Relaxed structures from a DFT study of these cases:
- atomic H on the Si-terminated tetragonal WSi2(112) surface; 1.2 H atoms/nm²
- subsurface interstitial H under the Si-terminated tetragonal WSi2(112) surface; 1.2 H atoms/nm²
- inward diffusion of H at the Si-terminated tetragonal WSi2(112) surface; 1.2 H atoms/nm²
- outward diffusion of H at the Si-terminated tetragonal WSi2(112) surface; 1.2 H atoms/nm²
- the transition state for diffusion of H into the Si-terminated tetragonal WSi2(112) surface; 1.2 H atoms/nm²

They can include metastable forms, forms that only their symmetry keeps from distorting, and reference structures, such as a clean host or a free molecule. Many lattices were held, and may come from another functional. Learned potentials proposed many of the starting structures, and made any amorphous part.

A slab (1 H, 48 Si and 20 W atoms), relaxed in rev-vdW-DF2 with the first 20 atoms held:
69
Lattice="9.1245 0 0 -4.5622 9.0855 0 0 0 24" pbc="T T F"
Si 2.281 3.577 5.5
Si 6.843 3.577 5.5
Si -2.281 8.12 5.5
Si 2.281 8.12 5.5
Si 0 2.423 6.17
Si 4.562 2.423 6.17
Si 0 6.966 6.17
Si 4.562 6.966 6.17
W 2.281 1.302 6.821
W 6.843 1.302 6.821
W -2.281 5.844 6.821
W 2.281 5.844 6.821
Si 0 0.18 7.473
Si 4.562 0.18 7.473
Si 0 4.723 7.473
Si 4.562 4.723 7.473
Si 2.281 3.569 8.143
Si 6.843 3.569 8.143
Si -2.281 8.111 8.143
Si 2.281 8.111 8.143
W 0 2.439 8.812
W 4.562 2.439 8.812
W 0 6.98 8.812
W 4.563 6.98 8.812
Si 2.281 1.302 9.418
Si 6.843 1.303 9.419
Si -2.282 5.845 9.421
Si 2.281 5.844 9.418
Si 0.001 0.158 10.112
Si 4.565 0.158 10.112
Si 0.003 4.698 10.11
Si 4.563 4.699 10.111
W 2.281 3.571 10.763
W 6.844 3.573 10.761
W -2.28 8.113 10.761
W 2.28 8.112 10.754
Si 0.003 2.448 11.464
Si 4.562 2.449 11.465
Si -0.002 6.988 11.462
Si 4.567 6.99 11.464
Si 2.282 1.295 12.102
Si 6.845 1.298 12.101
Si -2.28 5.838 12.108
Si 2.284 5.841 12.093
W -0.005 0.161 12.727
W 4.571 0.161 12.731
W 0.002 4.701 12.744
W 4.562 4.703 12.743
Si 2.281 3.555 13.345
Si 6.852 3.551 13.335
Si -2.279 8.094 13.349
Si 2.287 8.1 13.339
Si -0.005 7.013 14.247
Si 0.006 2.46 14.272
Si 4.54 2.461 14.26
Si 4.559 7.014 14.252
W 2.282 1.272 14.645
W 2.286 5.825 14.646
W 6.849 1.269 14.672
W -2.274 5.808 14.676
Si -0.015 0.186 15.351
Si 4.536 0.193 15.355
Si 0.004 4.742 15.363
Si 4.505 4.74 15.368
Si 6.639 3.487 15.813
Si -2.392 8.047 15.846
Si 2.147 8.019 15.844
Si 2.092 3.484 15.974
H 2.148 3.555 17.481

A slab (1 H, 48 Si and 20 W atoms), relaxed in rev-vdW-DF2 with the first 20 atoms held:
69
Lattice="9.1245 0 0 -4.5622 9.0855 0 0 0 24" pbc="T T F"
Si 2.281 3.577 5.5
Si 6.843 3.577 5.5
Si -2.281 8.12 5.5
Si 2.281 8.12 5.5
Si 0 2.423 6.17
Si 4.562 2.423 6.17
Si 0 6.966 6.17
Si 4.562 6.966 6.17
W 2.281 1.302 6.821
W 6.843 1.302 6.821
W -2.281 5.844 6.821
W 2.281 5.844 6.821
Si 0 0.18 7.473
Si 4.562 0.18 7.473
Si 0 4.723 7.473
Si 4.562 4.723 7.473
Si 2.281 3.569 8.143
Si 6.843 3.569 8.143
Si -2.281 8.111 8.143
Si 2.281 8.111 8.143
W 0 2.438 8.815
W 4.562 2.438 8.813
W 0 6.983 8.819
W 4.563 6.979 8.806
Si 2.282 1.306 9.423
Si 6.841 1.305 9.423
Si -2.277 5.843 9.424
Si 2.276 5.843 9.424
Si 0.002 0.16 10.104
Si 4.564 0.158 10.11
Si 0.002 4.701 10.114
Si 4.564 4.682 10.099
W 2.279 3.575 10.768
W 6.848 3.575 10.769
W -2.285 8.117 10.77
W 2.287 8.117 10.769
Si 4.563 6.95 11.375
Si 0 2.455 11.457
Si 4.563 2.452 11.473
Si 0.001 6.981 11.459
Si 2.279 1.298 12.101
Si 6.85 1.298 12.101
Si -2.303 5.847 12.13
Si 2.307 5.848 12.131
W 0.003 0.164 12.721
W 4.565 0.152 12.733
W 0.002 4.708 12.745
W 4.564 4.672 12.737
H 4.565 7.504 13.114
Si 2.282 3.556 13.364
Si 6.846 3.557 13.366
Si -2.259 8.101 13.369
Si 2.263 8.101 13.368
Si 4.562 2.433 14.211
Si -0.002 2.485 14.243
Si 0.002 7.006 14.244
W 2.276 1.255 14.671
W 6.856 1.255 14.671
W -2.284 5.811 14.69
W 2.292 5.81 14.692
Si 4.565 6.977 14.797
Si 0.002 0.229 15.375
Si 4.562 0.2 15.352
Si 4.552 4.613 15.367
Si -0.009 4.722 15.377
Si 2.179 3.467 15.902
Si 6.806 3.467 15.907
Si -2.164 8.03 15.918
Si 2.131 8.028 15.915

A slab (1 H, 48 Si and 20 W atoms), relaxed in rev-vdW-DF2 with the first 20 atoms held:
69
Lattice="9.1245 0 0 -4.5622 9.0855 0 0 0 24" pbc="T T F"
Si 2.281 3.577 5.5
Si 6.843 3.577 5.5
Si -2.281 8.12 5.5
Si 2.281 8.12 5.5
Si 0 2.423 6.17
Si 4.562 2.423 6.17
Si 0 6.966 6.17
Si 4.562 6.966 6.17
W 2.281 1.302 6.821
W 6.843 1.302 6.821
W -2.281 5.844 6.821
W 2.281 5.844 6.821
Si 0 0.18 7.473
Si 4.562 0.18 7.473
Si 0 4.723 7.473
Si 4.562 4.723 7.473
Si 2.281 3.569 8.143
Si 6.843 3.569 8.143
Si -2.281 8.111 8.143
Si 2.281 8.111 8.143
W 0 2.439 8.815
W 4.563 2.441 8.815
W 0 6.981 8.814
W 4.563 6.981 8.816
Si 2.281 1.303 9.421
Si 6.839 1.301 9.404
Si -2.282 5.846 9.422
Si 2.282 5.844 9.419
Si 0.009 0.155 10.104
Si 4.564 0.156 10.103
Si -0.003 4.701 10.108
Si 4.567 4.707 10.121
W 2.281 3.576 10.767
W 6.842 3.565 10.773
W -2.28 8.117 10.767
W 2.285 8.116 10.765
Si 4.542 2.456 11.445
Si 0.026 2.459 11.462
Si 0.005 6.982 11.456
Si 4.565 6.987 11.469
Si 6.929 1.288 12.026
Si 2.291 1.303 12.114
Si -2.28 5.842 12.108
Si 2.283 5.839 12.106
W 4.553 0.134 12.723
W 0.005 0.166 12.739
W 0.003 4.705 12.735
W 4.563 4.707 12.752
H 5.54 1.581 13.32
Si 2.301 3.558 13.367
Si 6.847 3.582 13.373
Si -2.277 8.101 13.365
Si 2.285 8.091 13.362
Si 0.002 2.474 14.246
Si 4.559 7.026 14.237
Si -0.001 7.008 14.251
Si 4.508 2.605 14.546
W 2.289 1.279 14.673
W 6.828 1.283 14.665
W -2.279 5.821 14.678
W 2.282 5.815 14.676
Si -0.011 4.743 15.349
Si -0.007 0.181 15.362
Si 4.541 0.154 15.359
Si 4.559 4.815 15.426
Si 2.118 3.492 15.924
Si 6.878 3.497 15.922
Si -2.345 8.04 15.908
Si 2.227 8.043 15.9

A slab (1 H, 48 Si and 20 W atoms), relaxed in rev-vdW-DF2 with the first 20 atoms held:
69
Lattice="9.1245 0 0 -4.5622 9.0855 0 0 0 24" pbc="T T F"
Si 2.281 3.577 5.5
Si 6.843 3.577 5.5
Si -2.281 8.12 5.5
Si 2.281 8.12 5.5
Si 0 2.423 6.17
Si 4.562 2.423 6.17
Si 0 6.966 6.17
Si 4.562 6.966 6.17
W 2.281 1.302 6.821
W 6.843 1.302 6.821
W -2.281 5.844 6.821
W 2.281 5.844 6.821
Si 0 0.18 7.473
Si 4.562 0.18 7.473
Si 0 4.723 7.473
Si 4.562 4.723 7.473
Si 2.281 3.569 8.143
Si 6.843 3.569 8.143
Si -2.281 8.111 8.143
Si 2.281 8.111 8.143
W 0.001 2.439 8.817
W 4.561 2.44 8.817
W 0.001 6.982 8.816
W 4.562 6.982 8.816
Si 2.281 1.302 9.416
Si 6.842 1.303 9.421
Si -2.281 5.844 9.418
Si 2.281 5.846 9.419
Si 0 0.155 10.107
Si 4.567 0.158 10.108
Si 0 4.701 10.108
Si 4.564 4.7 10.106
W 2.284 3.573 10.765
W 6.842 3.574 10.769
W -2.28 8.113 10.761
W 2.281 8.115 10.768
Si -0.008 2.44 11.454
Si 4.564 2.448 11.472
Si -0.001 6.994 11.465
Si 4.565 6.993 11.465
Si 2.293 1.271 12.081
Si 6.844 1.296 12.105
Si -2.281 5.844 12.1
Si 2.273 5.848 12.093
W 0.002 0.159 12.735
W 4.565 0.162 12.735
W 0.002 4.702 12.737
W 4.575 4.704 12.735
Si 2.16 3.461 13.307
Si 6.84 3.554 13.367
Si -2.281 8.101 13.362
Si 2.288 8.101 13.365
H 3.391 4.445 14.121
Si -0.003 7.021 14.246
Si -0.024 2.467 14.271
Si 4.58 2.46 14.301
Si 4.565 7.026 14.27
W 2.283 1.28 14.661
W 6.858 1.261 14.669
W -2.271 5.817 14.661
W 2.277 5.82 14.681
Si -0.01 0.172 15.362
Si 4.537 0.178 15.358
Si -0.03 4.751 15.364
Si 4.629 4.768 15.503
Si 2.01 3.456 15.941
Si 6.786 3.469 15.913
Si -2.408 8.029 15.894
Si 2.134 8.038 15.906

A slab (1 H, 48 Si and 20 W atoms), relaxed in rev-vdW-DF2 with the first 20 atoms held:
69
Lattice="9.1245 0 0 -4.5622 9.0855 0 0 0 24" pbc="T T F"
Si 2.281 3.577 5.5
Si 6.843 3.577 5.5
Si -2.281 8.12 5.5
Si 2.281 8.12 5.5
Si 0 2.423 6.17
Si 4.562 2.423 6.17
Si 0 6.966 6.17
Si 4.562 6.966 6.17
W 2.281 1.302 6.821
W 6.843 1.302 6.821
W -2.281 5.844 6.821
W 2.281 5.844 6.821
Si 0 0.18 7.473
Si 4.562 0.18 7.473
Si 0 4.723 7.473
Si 4.562 4.723 7.473
Si 2.281 3.569 8.143
Si 6.843 3.569 8.143
Si -2.281 8.111 8.143
Si 2.281 8.111 8.143
W 0 2.44 8.818
W 4.562 2.44 8.799
W 0 6.979 8.816
W 4.562 6.983 8.816
Si 2.277 1.3 9.419
Si 6.847 1.3 9.419
Si -2.281 5.845 9.423
Si 2.281 5.845 9.423
Si 0.002 0.155 10.112
Si 4.564 0.157 10.105
Si 0.001 4.696 10.111
Si 4.563 4.724 10.115
W 2.289 3.568 10.774
W 6.836 3.568 10.774
W -2.273 8.113 10.769
W 2.276 8.114 10.77
Si 4.563 2.479 11.357
Si 0.002 6.971 11.442
Si 0.001 2.45 11.462
Si 4.564 6.987 11.471
Si 2.264 1.291 12.112
Si 6.867 1.292 12.111
Si -2.275 5.838 12.113
Si 2.28 5.838 12.114
W 0.001 0.164 12.738
W 4.564 0.17 12.734
W 0.004 4.698 12.74
W 4.566 4.725 12.745
H 4.568 1.926 13.008
Si 2.328 3.55 13.38
Si 6.802 3.551 13.382
Si -2.275 8.099 13.367
Si 2.284 8.099 13.368
Si 0.002 2.471 14.228
Si 4.556 7.028 14.233
Si -0.004 7.009 14.251
W 2.283 1.269 14.689
W 6.851 1.27 14.688
Si 4.566 2.574 14.668
W -2.272 5.814 14.678
W 2.283 5.814 14.678
Si -0.001 4.752 15.349
Si -0.021 0.188 15.366
Si 4.536 0.164 15.357
Si 4.566 4.821 15.421
Si 2.104 3.485 15.917
Si 6.981 3.489 15.927
Si -2.461 8.022 15.904
Si 2.127 8.027 15.905

A slab (1 H, 48 Si and 20 W atoms), relaxed in rev-vdW-DF2 with the first 20 atoms held:
69
Lattice="9.1245 0 0 -4.5622 9.0855 0 0 0 24" pbc="T T F"
Si 2.281 3.577 5.5
Si 6.843 3.577 5.5
Si -2.281 8.12 5.5
Si 2.281 8.12 5.5
Si 0 2.423 6.17
Si 4.562 2.423 6.17
Si 0 6.966 6.17
Si 4.562 6.966 6.17
W 2.281 1.302 6.821
W 6.843 1.302 6.821
W -2.281 5.844 6.821
W 2.281 5.844 6.821
Si 0 0.18 7.473
Si 4.562 0.18 7.473
Si 0 4.723 7.473
Si 4.562 4.723 7.473
Si 2.281 3.569 8.143
Si 6.843 3.569 8.143
Si -2.281 8.111 8.143
Si 2.281 8.111 8.143
W 0.001 2.442 8.82
W 4.563 2.432 8.827
W -0.002 6.98 8.823
W 4.561 6.983 8.822
Si 2.266 1.307 9.405
Si 6.868 1.317 9.424
Si -2.284 5.841 9.423
Si 2.282 5.845 9.426
Si 4.663 0.141 10.02
Si 0.001 0.157 10.116
Si 0.004 4.702 10.118
Si 4.559 4.702 10.118
W 2.278 3.568 10.779
W 6.841 3.575 10.771
W -2.289 8.103 10.766
W 2.284 8.116 10.775
H 3.385 0.395 11.333
Si -0.03 2.459 11.465
Si 4.578 2.47 11.487
Si 0.008 6.978 11.481
Si 4.564 6.988 11.479
Si 6.844 1.298 12.116
Si -2.278 5.837 12.115
Si 2.285 5.841 12.115
Si 2.17 1.394 12.188
W -0.001 0.158 12.739
W 0.003 4.707 12.743
W 4.564 4.708 12.746
W 4.568 0.159 12.754
Si 2.294 3.59 13.399
Si 6.846 3.558 13.372
Si -2.29 8.089 13.391
Si 2.281 8.096 13.376
Si -0.006 2.481 14.297
Si 4.563 2.479 14.292
Si -0.003 7.014 14.284
Si 4.559 7.015 14.28
W 2.288 1.273 14.683
W 6.848 1.271 14.673
W -2.277 5.812 14.676
W 2.285 5.818 14.683
Si -0.016 0.182 15.368
Si 4.545 0.185 15.378
Si -0.018 4.727 15.372
Si 4.548 4.727 15.373
Si 2.163 3.493 15.923
Si 6.726 3.486 15.904
Si -2.409 8.025 15.918
Si 2.151 8.034 15.909

A slab (1 H, 48 Si and 20 W atoms), relaxed in rev-vdW-DF2 with the first 20 atoms held:
69
Lattice="9.1245 0 0 -4.5622 9.0855 0 0 0 24" pbc="T T F"
Si 2.281 3.577 5.5
Si 6.843 3.577 5.5
Si -2.281 8.12 5.5
Si 2.281 8.12 5.5
Si 0 2.423 6.17
Si 4.562 2.423 6.17
Si 0 6.966 6.17
Si 4.562 6.966 6.17
W 2.281 1.302 6.821
W 6.843 1.302 6.821
W -2.281 5.844 6.821
W 2.281 5.844 6.821
Si 0 0.18 7.473
Si 4.562 0.18 7.473
Si 0 4.723 7.473
Si 4.562 4.723 7.473
Si 2.281 3.569 8.143
Si 6.843 3.569 8.143
Si -2.281 8.111 8.143
Si 2.281 8.111 8.143
W -0.002 2.44 8.822
W 4.563 2.441 8.819
W 0.001 6.986 8.826
W 4.552 6.986 8.812
Si 2.28 1.308 9.424
Si 6.84 1.306 9.424
Si -2.191 5.776 9.368
Si 2.28 5.847 9.428
Si -0.009 0.177 10.12
Si 4.563 0.164 10.116
Si 0.025 4.695 10.128
Si 4.543 4.682 10.113
H 5.667 6.776 10.291
W 2.28 3.573 10.772
W 6.843 3.584 10.767
W -2.276 8.13 10.78
W 2.28 8.115 10.77
Si -0.003 2.452 11.479
Si 4.565 2.451 11.478
Si 0 6.994 11.48
Si 4.456 7.012 11.636
Si 2.282 1.305 12.115
Si 6.843 1.301 12.112
Si -2.265 5.838 12.143
Si 2.252 5.826 12.118
W 0.002 0.171 12.745
W 4.562 0.162 12.74
W -0.003 4.703 12.747
W 4.562 4.707 12.741
Si 2.285 3.556 13.375
Si 6.842 3.556 13.374
Si -2.283 8.104 13.382
Si 2.272 8.104 13.38
Si -0.006 2.482 14.29
Si 4.557 2.47 14.276
Si -0.005 7.017 14.282
Si 4.559 7.025 14.35
W 2.284 1.272 14.676
W 6.847 1.271 14.675
W -2.28 5.814 14.686
W 2.283 5.814 14.679
Si -0.012 0.19 15.373
Si 4.548 0.185 15.365
Si -0.019 4.727 15.375
Si 4.541 4.715 15.366
Si 2.154 3.488 15.905
Si 6.712 3.486 15.904
Si -2.355 8.038 15.915
Si 2.164 8.033 15.909

A slab (1 H, 48 Si and 20 W atoms), relaxed in rev-vdW-DF2 with the first 20 atoms held:
69
Lattice="9.1245 0 0 -4.5622 9.0855 0 0 0 24" pbc="T T F"
Si 2.281 3.577 5.5
Si 6.843 3.577 5.5
Si -2.281 8.12 5.5
Si 2.281 8.12 5.5
Si 0 2.423 6.17
Si 4.562 2.423 6.17
Si 0 6.966 6.17
Si 4.562 6.966 6.17
W 2.281 1.302 6.821
W 6.843 1.302 6.821
W -2.281 5.844 6.821
W 2.281 5.844 6.821
Si 0 0.18 7.473
Si 4.562 0.18 7.473
Si 0 4.723 7.473
Si 4.562 4.723 7.473
Si 2.281 3.569 8.143
Si 6.843 3.569 8.143
Si -2.281 8.111 8.143
Si 2.281 8.111 8.143
W -0.001 2.439 8.816
W 4.563 2.439 8.815
W 0.001 6.983 8.818
W 4.561 6.982 8.817
Si 2.28 1.302 9.418
Si 6.843 1.304 9.419
Si -2.281 5.846 9.421
Si 2.28 5.844 9.416
Si 0.002 0.159 10.108
Si 4.564 0.158 10.105
Si -0.001 4.701 10.108
Si 4.566 4.698 10.107
W 2.282 3.57 10.762
W 6.845 3.573 10.768
W -2.279 8.117 10.769
W 2.28 8.116 10.765
Si 4.561 2.449 11.465
Si 0.003 2.453 11.466
Si 0 6.991 11.473
Si 4.573 6.982 11.454
Si 2.285 1.302 12.101
Si 6.856 1.306 12.092
Si -2.277 5.84 12.106
Si 2.272 5.813 12.081
W 0.004 0.16 12.737
W 4.557 0.162 12.733
W 0 4.705 12.736
W 4.563 4.702 12.735
Si 2.407 8.001 13.306
Si 2.289 3.56 13.364
Si 6.842 3.56 13.365
Si -2.272 8.097 13.368
H 1.191 8.995 14.109
Si -0.002 2.479 14.242
Si 4.552 2.484 14.277
Si -0.011 7.007 14.31
Si 4.59 7.008 14.269
W 2.281 1.274 14.662
W 6.857 1.281 14.681
W -2.287 5.806 14.67
W 2.288 5.826 14.66
Si 0.028 0.203 15.36
Si -0.013 4.723 15.36
Si 4.538 4.714 15.364
Si 4.495 0.206 15.494
Si 2.149 3.488 15.896
Si 6.74 3.498 15.907
Si -2.294 8.017 15.919
Si 2.504 8.007 15.951

A slab (1 H, 48 Si and 20 W atoms), relaxed in rev-vdW-DF2 with the first 20 atoms held:
69
Lattice="9.1245 0 0 -4.5622 9.0855 0 0 0 24" pbc="T T F"
Si 2.281 3.577 5.5
Si 6.843 3.577 5.5
Si -2.281 8.12 5.5
Si 2.281 8.12 5.5
Si 0 2.423 6.17
Si 4.562 2.423 6.17
Si 0 6.966 6.17
Si 4.562 6.966 6.17
W 2.281 1.302 6.821
W 6.843 1.302 6.821
W -2.281 5.844 6.821
W 2.281 5.844 6.821
Si 0 0.18 7.473
Si 4.562 0.18 7.473
Si 0 4.723 7.473
Si 4.562 4.723 7.473
Si 2.281 3.569 8.143
Si 6.843 3.569 8.143
Si -2.281 8.111 8.143
Si 2.281 8.111 8.143
W 0 2.438 8.823
W 4.563 2.436 8.818
W -0.001 6.984 8.82
W 4.562 6.985 8.816
Si 2.282 1.301 9.42
Si 6.842 1.301 9.421
Si -2.281 5.845 9.418
Si 2.28 5.845 9.417
Si 0.002 0.157 10.106
Si 4.563 0.154 10.109
Si 0.001 4.701 10.106
Si 4.564 4.699 10.106
W 2.28 3.569 10.762
W 6.845 3.569 10.765
W -2.293 8.117 10.775
W 2.294 8.118 10.774
Si 0 2.448 11.458
Si 4.563 2.431 11.451
Si 0.001 6.991 11.461
Si 4.564 6.987 11.45
Si 2.283 1.301 12.104
Si 6.843 1.3 12.109
Si -2.271 5.837 12.096
Si 2.275 5.836 12.093
W 4.563 0.153 12.736
W 0.002 4.709 12.73
W 4.567 4.689 12.721
W -0.001 0.165 12.803
Si 2.283 3.557 13.357
Si 6.845 3.556 13.363
Si -2.257 8.103 13.362
Si 2.261 8.103 13.36
Si 4.553 6.812 14.135
Si 0.002 2.492 14.219
Si 4.57 2.471 14.254
Si -0.009 7.011 14.26
H 4.485 8.478 14.464
W 2.296 1.297 14.66
W 6.84 1.288 14.675
W -2.283 5.811 14.666
W 2.289 5.805 14.661
Si 4.529 0.208 15.368
Si -0.008 4.714 15.356
Si 4.552 4.67 15.379
Si 0.019 0.495 15.712
Si 2.213 3.502 15.9
Si 6.792 3.505 15.91
Si -2.473 8.036 15.872
Si 2.062 8.012 15.87

A slab (1 H, 48 Si and 20 W atoms), relaxed in rev-vdW-DF2 with the first 20 atoms held:
69
Lattice="9.1245 0 0 -4.5622 9.0855 0 0 0 24" pbc="T T F"
Si 2.281 3.577 5.5
Si 6.843 3.577 5.5
Si -2.281 8.12 5.5
Si 2.281 8.12 5.5
Si 0 2.423 6.17
Si 4.562 2.423 6.17
Si 0 6.966 6.17
Si 4.562 6.966 6.17
W 2.281 1.302 6.821
W 6.843 1.302 6.821
W -2.281 5.844 6.821
W 2.281 5.844 6.821
Si 0 0.18 7.473
Si 4.562 0.18 7.473
Si 0 4.723 7.473
Si 4.562 4.723 7.473
Si 2.281 3.569 8.143
Si 6.843 3.569 8.143
Si -2.281 8.111 8.143
Si 2.281 8.111 8.143
W 0.001 2.438 8.815
W 4.562 2.439 8.816
W 0 6.98 8.819
W 4.562 6.982 8.82
Si 2.279 1.304 9.421
Si 6.844 1.306 9.421
Si -2.289 5.84 9.418
Si 2.284 5.843 9.42
Si 0 0.16 10.109
Si 4.561 0.167 10.1
Si 0.007 4.68 10.098
Si 4.564 4.699 10.112
W 2.282 3.574 10.767
W 6.844 3.572 10.769
W -2.282 8.117 10.768
W 2.289 8.119 10.758
Si -0.092 6.919 11.399
Si 0.003 2.45 11.473
Si 4.565 2.452 11.469
Si 4.564 6.988 11.468
Si 2.285 1.302 12.104
Si 6.854 1.307 12.108
Si -2.3 5.831 12.12
Si 2.297 5.827 12.106
H 1.185 7.924 12.295
W 0.006 0.158 12.732
W 4.555 0.17 12.735
W 0.002 4.708 12.732
W 4.567 4.701 12.74
Si 2.282 3.558 13.367
Si 6.85 3.554 13.37
Si -2.272 8.096 13.366
Si 2.436 8.099 13.531
Si 0.003 2.469 14.266
Si 4.562 2.473 14.263
Si -0.005 7.012 14.319
Si 4.593 6.996 14.303
W 2.292 1.266 14.669
W 6.848 1.271 14.674
W -2.266 5.808 14.677
W 2.29 5.819 14.671
Si -0.02 0.19 15.375
Si 4.548 0.192 15.357
Si -0.002 4.71 15.359
Si 4.552 4.712 15.367
Si 2.201 3.486 15.896
Si 6.768 3.488 15.905
Si -2.442 8.029 15.897
Si 2.06 8.02 16.025

A slab (1 H, 48 Si and 20 W atoms), relaxed in rev-vdW-DF2 with the first 20 atoms held:
69
Lattice="9.1245 0 0 -4.5622 9.0855 0 0 0 24" pbc="T T F"
Si 2.281 3.577 5.5
Si 6.843 3.577 5.5
Si -2.281 8.12 5.5
Si 2.281 8.12 5.5
Si 0 2.423 6.17
Si 4.562 2.423 6.17
Si 0 6.966 6.17
Si 4.562 6.966 6.17
W 2.281 1.302 6.821
W 6.843 1.302 6.821
W -2.281 5.844 6.821
W 2.281 5.844 6.821
Si 0 0.18 7.473
Si 4.562 0.18 7.473
Si 0 4.723 7.473
Si 4.562 4.723 7.473
Si 2.281 3.569 8.143
Si 6.843 3.569 8.143
Si -2.281 8.111 8.143
Si 2.281 8.111 8.143
W 0 2.437 8.813
W 4.562 2.439 8.816
W 0 6.979 8.806
W 4.562 6.983 8.82
Si 2.28 1.305 9.423
Si 6.844 1.306 9.423
Si -2.286 5.843 9.424
Si 2.286 5.843 9.423
Si 0.002 0.158 10.109
Si 4.564 0.159 10.103
Si 0.002 4.681 10.099
Si 4.564 4.701 10.114
W 2.285 3.575 10.768
W 6.84 3.574 10.769
W -2.275 8.116 10.77
W 2.277 8.117 10.77
Si 0.001 6.949 11.374
Si 0.001 2.451 11.474
Si 4.563 2.454 11.459
Si 4.565 6.981 11.459
Si 2.287 1.298 12.102
Si 6.84 1.298 12.101
Si -2.255 5.847 12.129
Si 2.261 5.847 12.128
W 0.002 0.151 12.732
W 4.565 0.16 12.723
W 0.002 4.673 12.736
W 4.565 4.708 12.744
H 0.029 7.498 13.105
Si 2.283 3.555 13.366
Si 6.845 3.556 13.365
Si -2.298 8.101 13.371
Si 2.306 8.101 13.368
Si 0.002 2.435 14.215
Si 4.561 2.486 14.248
Si 4.56 7.002 14.243
W 2.293 1.256 14.67
W 6.838 1.254 14.671
W -2.27 5.808 14.692
W 2.278 5.811 14.689
Si -0.004 6.976 14.788
Si -0.011 0.199 15.349
Si 4.556 0.226 15.375
Si -0.005 4.614 15.368
Si 4.554 4.721 15.377
Si 2.261 3.468 15.906
Si 6.758 3.469 15.902
Si -2.492 8.021 15.916
Si 2.328 8.035 15.92
